Relaxed crystal structures

La8Ge5Te (I-4), relaxed in r2SCAN:
{"group": "I-4", "cell": {"a": 9.448, "c": 9.387}, "sites": [["La", "8g", 0.0665, 0.3122, 0.9364], ["La", "8g", 0.0716, 0.1706, 0.3122], ["Ge", "2a", 0, 0, 0], ["Ge", "8g", 0.128, 0.2492, 0.624], ["Te", "2c", 0, 0.5, 0.25]]}

Zr2CuGe4 (Amm2), relaxed in r2SCAN:
{"group": "Amm2", "cell": {"a": 4.01, "b": 3.832, "c": 15.962}, "sites": [["Zr", "2a", 0, 0, 0.096], ["Zr", "2b", 0.5, 0, 0.8902], ["Cu", "2a", 0, 0, 0.3188], ["Ge", "2a", 0, 0, 0.459], ["Ge", "2a", 0, 0, 0.7309], ["Ge", "2b", 0.5, 0, 0.2337], ["Ge", "2b", 0.5, 0, 0.552]]}

La8Ge5Se (I-4), relaxed in r2SCAN:
{"group": "I-4", "cell": {"a": 9.341, "c": 9.341}, "sites": [["La", "8g", 0.0672, 0.3146, 0.9378], ["La", "8g", 0.0703, 0.1811, 0.3088], ["Ge", "2a", 0, 0, 0], ["Ge", "8g", 0.126, 0.2481, 0.6243], ["Se", "2c", 0, 0.5, 0.25]]}

Zr2CuGeSi3 (Cmcm), relaxed in r2SCAN:
{"group": "Cmcm", "cell": {"a": 3.719, "b": 33.151, "c": 3.701}, "sites": [["Zr", "4c", 0, 0.0468, 0.25], ["Zr", "4c", 0, 0.3223, 0.25], ["Cu", "4c", 0, 0.7499, 0.25], ["Ge", "4c", 0, 0.6128, 0.25], ["Si", "4c", 0, 0.2051, 0.25], ["Si", "4c", 0, 0.4768, 0.25], ["Si", "4c", 0, 0.887, 0.25]]}
